Relaxed structures from a DFT study of NH3 adsorbed on Mo(110) precovered with 1.8 CH2CHCH2 per nm²

They can include metastable forms and reference structures, such as a clean host or a free molecule. Learned potentials proposed many of the starting structures, and made any amorphous part.

A slab (C6H13Mo64N), relaxed in rev-vdW-DF2 with the first 32 atoms held:
84
Lattice="10.9074 0 0 -3.6358 10.2836 0 0 0 22.5" pbc="T T F"
Mo 0 0 6
Mo 2.727 0 6
Mo 5.454 0 6
Mo 8.181 0 6
Mo -0.909 2.571 6
Mo 1.818 2.571 6
Mo 4.545 2.571 6
Mo 7.272 2.571 6
Mo -1.818 5.142 6
Mo 0.909 5.142 6
Mo 3.636 5.142 6
Mo 6.363 5.142 6
Mo -2.727 7.713 6
Mo 0 7.713 6
Mo 2.727 7.713 6
Mo 5.454 7.713 6
Mo 0.909 1.285 8.226
Mo 3.636 1.285 8.226
Mo 6.363 1.285 8.226
Mo 9.089 1.285 8.226
Mo 0 3.856 8.226
Mo 2.727 3.856 8.226
Mo 5.454 3.856 8.226
Mo 8.181 3.856 8.226
Mo -0.909 6.427 8.226
Mo 1.818 6.427 8.226
Mo 4.545 6.427 8.226
Mo 7.272 6.427 8.226
Mo -1.818 8.998 8.226
Mo 0.909 8.998 8.226
Mo 3.636 8.998 8.226
Mo 6.363 8.998 8.226
Mo 7.273 2.569 10.445
Mo 0.002 7.714 10.441
Mo 5.454 7.713 10.436
Mo -0.001 0.014 10.462
Mo 2.716 0.009 10.47
Mo -0.902 2.571 10.454
Mo 1.803 2.582 10.456
Mo 4.531 2.563 10.462
Mo -1.798 5.139 10.455
Mo 0.922 5.138 10.471
Mo 3.634 5.129 10.463
Mo 6.357 5.156 10.471
Mo 2.732 7.707 10.475
Mo 8.175 7.718 10.471
Mo 1.813 10.277 10.45
Mo 4.551 10.269 10.474
Mo 0.892 1.263 12.627
Mo 3.65 1.298 12.61
Mo 6.312 1.329 12.612
Mo 8.982 1.307 12.633
Mo 5.557 3.826 12.636
Mo 8.217 3.813 12.591
Mo 2.751 3.882 12.628
Mo -0.913 6.421 12.595
Mo 7.288 6.375 12.627
Mo 1.762 6.49 12.607
Mo -1.754 8.945 12.607
Mo 0.911 9.027 12.615
Mo 3.62 9.051 12.626
Mo -0.009 3.843 12.712
Mo 4.528 6.428 12.686
Mo 6.386 8.995 12.686
C 3.088 5.566 14.346
C -3.08 9.854 14.352
C 5.57 5.454 14.48
C 5.339 9.968 14.47
H 0.662 0.693 14.612
H 3.001 4.444 14.615
H 9.009 0.811 14.675
H 5.53 4.335 14.695
H 2.194 6.103 14.77
C 4.341 6.165 14.822
H -2.189 9.329 14.788
C 6.569 9.265 14.824
H 6.495 5.852 14.945
H 4.415 9.575 14.942
N 0.02 3.846 15.018
H -0.804 3.335 15.35
H 0.86 3.389 15.39
H -0.026 4.805 15.378
H 4.328 6.989 15.541
H 6.578 8.443 15.545

A slab (C6H13Mo64N), relaxed in rev-vdW-DF2 with the first 32 atoms held:
84
Lattice="10.9074 0 0 -3.6358 10.2836 0 0 0 22.5" pbc="T T F"
Mo 0 0 6
Mo 2.727 0 6
Mo 5.454 0 6
Mo 8.181 0 6
Mo -0.909 2.571 6
Mo 1.818 2.571 6
Mo 4.545 2.571 6
Mo 7.272 2.571 6
Mo -1.818 5.142 6
Mo 0.909 5.142 6
Mo 3.636 5.142 6
Mo 6.363 5.142 6
Mo -2.727 7.713 6
Mo 0 7.713 6
Mo 2.727 7.713 6
Mo 5.454 7.713 6
Mo 0.909 1.285 8.226
Mo 3.636 1.285 8.226
Mo 6.363 1.285 8.226
Mo 9.089 1.285 8.226
Mo 0 3.856 8.226
Mo 2.727 3.856 8.226
Mo 5.454 3.856 8.226
Mo 8.181 3.856 8.226
Mo -0.909 6.427 8.226
Mo 1.818 6.427 8.226
Mo 4.545 6.427 8.226
Mo 7.272 6.427 8.226
Mo -1.818 8.998 8.226
Mo 0.909 8.998 8.226
Mo 3.636 8.998 8.226
Mo 6.363 8.998 8.226
Mo -0.908 2.572 10.448
Mo 4.545 2.572 10.434
Mo 0.911 5.148 10.448
Mo -2.726 7.713 10.431
Mo 2.726 7.714 10.44
Mo 2.733 0.013 10.464
Mo 5.446 0.008 10.473
Mo 1.829 2.576 10.463
Mo 7.26 2.562 10.467
Mo 3.627 5.149 10.482
Mo 6.355 5.126 10.461
Mo 9.077 5.152 10.473
Mo 0.01 7.707 10.483
Mo 5.463 7.707 10.474
Mo -3.627 10.269 10.476
Mo 4.54 10.276 10.453
Mo 0.811 1.319 12.641
Mo 3.628 1.267 12.637
Mo 6.375 1.303 12.61
Mo 9.045 1.322 12.617
Mo 0.034 3.807 12.605
Mo 2.707 3.822 12.588
Mo 8.277 3.82 12.638
Mo 5.454 3.87 12.636
Mo -0.907 6.363 12.604
Mo 4.488 6.496 12.589
Mo 0.986 8.96 12.597
Mo 3.65 9.036 12.612
Mo 6.358 9.047 12.625
Mo 1.81 6.407 12.742
Mo 7.25 6.422 12.69
Mo -1.793 8.995 12.688
C 5.798 5.568 14.344
C -0.34 9.882 14.346
C 8.279 5.44 14.487
C -2.826 9.979 14.483
H 3.393 0.715 14.627
H 5.678 4.455 14.628
H 0.847 0.815 14.698
H 8.241 4.323 14.707
H 4.912 6.122 14.758
C 7.054 6.16 14.822
C -1.591 9.274 14.82
H 0.564 9.363 14.769
H -1.703 5.842 14.948
N 1.85 6.361 15.047
H 7.162 9.579 14.956
H 2.22 5.466 15.384
H 0.9 6.464 15.418
H 2.431 7.125 15.408
H 7.044 6.987 15.538
H -1.577 8.457 15.548

A slab (C6H13Mo64N), relaxed in rev-vdW-DF2 with the first 32 atoms held:
84
Lattice="10.9074 0 0 -3.6358 10.2836 0 0 0 22.5" pbc="T T F"
Mo 0 0 6
Mo 2.727 0 6
Mo 5.454 0 6
Mo 8.181 0 6
Mo -0.909 2.571 6
Mo 1.818 2.571 6
Mo 4.545 2.571 6
Mo 7.272 2.571 6
Mo -1.818 5.142 6
Mo 0.909 5.142 6
Mo 3.636 5.142 6
Mo 6.363 5.142 6
Mo -2.727 7.713 6
Mo 0 7.713 6
Mo 2.727 7.713 6
Mo 5.454 7.713 6
Mo 0.909 1.285 8.226
Mo 3.636 1.285 8.226
Mo 6.363 1.285 8.226
Mo 9.089 1.285 8.226
Mo 0 3.856 8.226
Mo 2.727 3.856 8.226
Mo 5.454 3.856 8.226
Mo 8.181 3.856 8.226
Mo -0.909 6.427 8.226
Mo 1.818 6.427 8.226
Mo 4.545 6.427 8.226
Mo 7.272 6.427 8.226
Mo -1.818 8.998 8.226
Mo 0.909 8.998 8.226
Mo 3.636 8.998 8.226
Mo 6.363 8.998 8.226
Mo 5.46 0.005 10.447
Mo 0.921 5.138 10.442
Mo 6.346 5.143 10.443
Mo 4.548 10.273 10.438
Mo 0.003 0.001 10.475
Mo 2.738 0 10.454
Mo 1.811 2.577 10.476
Mo 4.551 2.578 10.462
Mo 7.279 2.571 10.466
Mo 10.001 2.557 10.461
Mo -1.818 5.142 10.477
Mo 3.635 5.145 10.48
Mo -2.731 7.724 10.46
Mo -0.008 7.711 10.466
Mo 2.707 7.717 10.47
Mo 5.458 7.705 10.475
Mo 1.018 1.249 12.638
Mo 3.689 1.268 12.576
Mo 6.359 1.296 12.601
Mo 9.097 1.297 12.644
Mo 2.733 3.842 12.619
Mo 5.459 3.841 12.61
Mo 8.11 3.869 12.602
Mo -0.846 6.4 12.6
Mo 1.806 6.437 12.595
Mo 4.537 6.443 12.625
Mo -1.84 8.973 12.627
Mo 3.594 9.043 12.586
Mo 6.255 9.033 12.629
Mo -0.031 3.844 12.721
Mo 7.299 6.436 12.714
Mo 0.932 8.998 12.718
C 9.416 2.951 14.377
C -2.163 7.321 14.367
C 0.996 2.842 14.51
C 6.261 7.433 14.5
H 9.309 1.832 14.64
H -2.071 8.445 14.622
H 0.964 1.715 14.695
H 6.293 8.557 14.692
H 8.52 3.471 14.804
H -1.266 6.792 14.791
C -0.235 3.536 14.858
C 7.49 6.735 14.853
H 1.915 3.24 14.978
H 5.339 7.033 14.966
N 0.834 9.086 15.017
H 1.688 9.55 15.344
H 0.028 9.632 15.342
H 0.794 8.148 15.429
H -0.243 4.359 15.577
H 7.496 5.91 15.569

A slab (C6H13Mo64N), relaxed in rev-vdW-DF2 with the first 32 atoms held:
84
Lattice="10.9074 0 0 -3.6358 10.2836 0 0 0 22.5" pbc="T T F"
Mo 0 0 6
Mo 2.727 0 6
Mo 5.454 0 6
Mo 8.181 0 6
Mo -0.909 2.571 6
Mo 1.818 2.571 6
Mo 4.545 2.571 6
Mo 7.272 2.571 6
Mo -1.818 5.142 6
Mo 0.909 5.142 6
Mo 3.636 5.142 6
Mo 6.363 5.142 6
Mo -2.727 7.713 6
Mo 0 7.713 6
Mo 2.727 7.713 6
Mo 5.454 7.713 6
Mo 0.909 1.285 8.226
Mo 3.636 1.285 8.226
Mo 6.363 1.285 8.226
Mo 9.089 1.285 8.226
Mo 0 3.856 8.226
Mo 2.727 3.856 8.226
Mo 5.454 3.856 8.226
Mo 8.181 3.856 8.226
Mo -0.909 6.427 8.226
Mo 1.818 6.427 8.226
Mo 4.545 6.427 8.226
Mo 7.272 6.427 8.226
Mo -1.818 8.998 8.226
Mo 0.909 8.998 8.226
Mo 3.636 8.998 8.226
Mo 6.363 8.998 8.226
Mo -0.905 2.574 10.444
Mo 4.544 2.572 10.435
Mo -2.728 7.716 10.431
Mo 2.73 7.714 10.443
Mo 2.725 0.018 10.461
Mo 5.442 0.004 10.47
Mo 7.276 2.55 10.476
Mo 1.831 2.581 10.463
Mo 0.915 5.148 10.454
Mo 3.645 5.135 10.474
Mo 6.36 5.123 10.461
Mo 9.083 5.157 10.474
Mo -0.008 7.717 10.475
Mo 5.459 7.7 10.472
Mo 4.542 10.277 10.455
Mo 7.262 10.282 10.483
Mo 0.807 1.331 12.62
Mo 3.623 1.27 12.635
Mo 6.355 1.273 12.587
Mo 0.06 3.831 12.614
Mo 2.722 3.841 12.61
Mo 8.299 3.83 12.617
Mo 5.463 3.866 12.639
Mo -0.897 6.383 12.622
Mo 1.81 6.401 12.619
Mo 4.481 6.473 12.611
Mo 0.973 8.948 12.609
Mo 3.628 9 12.608
Mo 6.338 9.031 12.603
Mo 7.25 6.426 12.683
Mo -1.797 8.999 12.685
Mo 9.024 1.33 12.763
C -0.343 9.869 14.348
C 5.807 5.561 14.35
C 8.294 5.463 14.472
C -2.826 9.982 14.475
H 3.397 0.7 14.629
H 5.71 4.443 14.626
H 0.859 0.817 14.687
H 8.257 4.341 14.672
H 4.913 6.087 14.781
C 7.061 6.165 14.818
C -1.598 9.268 14.816
H 0.551 9.337 14.775
H -1.688 5.859 14.939
H 7.163 9.566 14.936
N 8.922 1.296 15.058
H 8.086 1.83 15.32
H 8.802 0.342 15.414
H 9.737 1.732 15.505
H 7.047 6.989 15.538
H -1.587 8.445 15.536
